Relaxed structures: P6222 NbGe2(0001) on Fm-3m Cu(111)

1 cell of NbGe2(0001) on 4 of Cu(111), with [2-1-10] along [10-1]; the film is strained by +1.8% and +1.8% in the plane and −0.7% along its normal. The learned potential PET-MAD placed the film on the substrate, for up to three pairs of terminations. DFT then relaxed up to 6 Å on each side of the interface, with the rest of the substrate held and the rest of the film rigid, and the same atoms of each slab alone.

The interface (24 Cu, 12 Ge and 6 Nb atoms), relaxed in r2SCAN+rVV10:
42
Lattice="5.0479 0 0 -2.5239 4.3716 0 0 0 38.4" pbc="T T F"
Cu 1.262 0.724 7.396
Cu 3.787 0.724 7.396
Cu 0.001 2.909 7.396
Cu 2.525 2.909 7.396
Cu 0 1.452 9.423
Cu 2.524 1.452 9.423
Cu -1.262 3.638 9.423
Cu 1.262 3.638 9.423
Cu 0.005 0.002 11.456
Cu 2.529 0.002 11.456
Cu -1.257 2.188 11.456
Cu 1.267 2.188 11.456
Cu 1.274 0.729 13.508
Cu 3.805 0.728 13.52
Cu 0.016 2.91 13.52
Cu 2.54 2.914 13.471
Cu 2.534 1.491 15.525
Cu -1.278 3.631 15.529
Cu 0.022 1.453 15.624
Cu 1.309 3.625 15.55
Cu 2.524 0.013 17.391
Cu -1.271 2.203 17.663
Cu 1.264 2.198 17.748
Cu 0.002 0.012 17.762
Ge -0.016 1.5 19.758
Ge 2.512 2.915 19.76
Nb 2.506 0.022 19.906
Nb 3.77 2.207 22.048
Ge 1.203 0.735 22.05
Ge 1.287 3.681 22.05
Ge 3.784 0.735 24.297
Nb 1.245 2.208 24.3
Ge -1.294 3.681 24.296
Nb 2.505 0.022 26.54
Ge -0.012 1.456 26.54
Ge 2.504 2.96 26.539
Nb 3.77 2.21 28.746
Ge 1.236 0.711 28.778
Ge 1.261 3.712 28.78
Nb 1.25 2.209 30.853
Ge 3.74 0.758 31.07
Ge -1.237 3.674 31.073

The strained slab of P6222 NbGe2(0001) alone (12 Ge and 6 Nb atoms), relaxed in r2SCAN+rVV10:
18
Lattice="5.0479 0 0 -2.5239 4.3716 0 0 0 25.6" pbc="T T F"
Ge -0.092 1.603 7.055
Ge 2.56 2.828 7.057
Nb 2.495 0.028 7.305
Ge 1.165 0.76 9.371
Ge 1.302 3.671 9.372
Nb 3.758 2.216 9.492
Ge 3.773 0.72 11.671
Nb 1.232 2.216 11.672
Ge -1.309 3.712 11.67
Nb 2.493 0.029 13.92
Ge -0.024 1.463 13.92
Ge 2.491 2.967 13.919
Nb 3.758 2.217 16.126
Ge 1.223 0.718 16.158
Ge 1.249 3.719 16.16
Nb 1.237 2.216 18.233
Ge 3.727 0.765 18.45
Ge -1.25 3.681 18.453
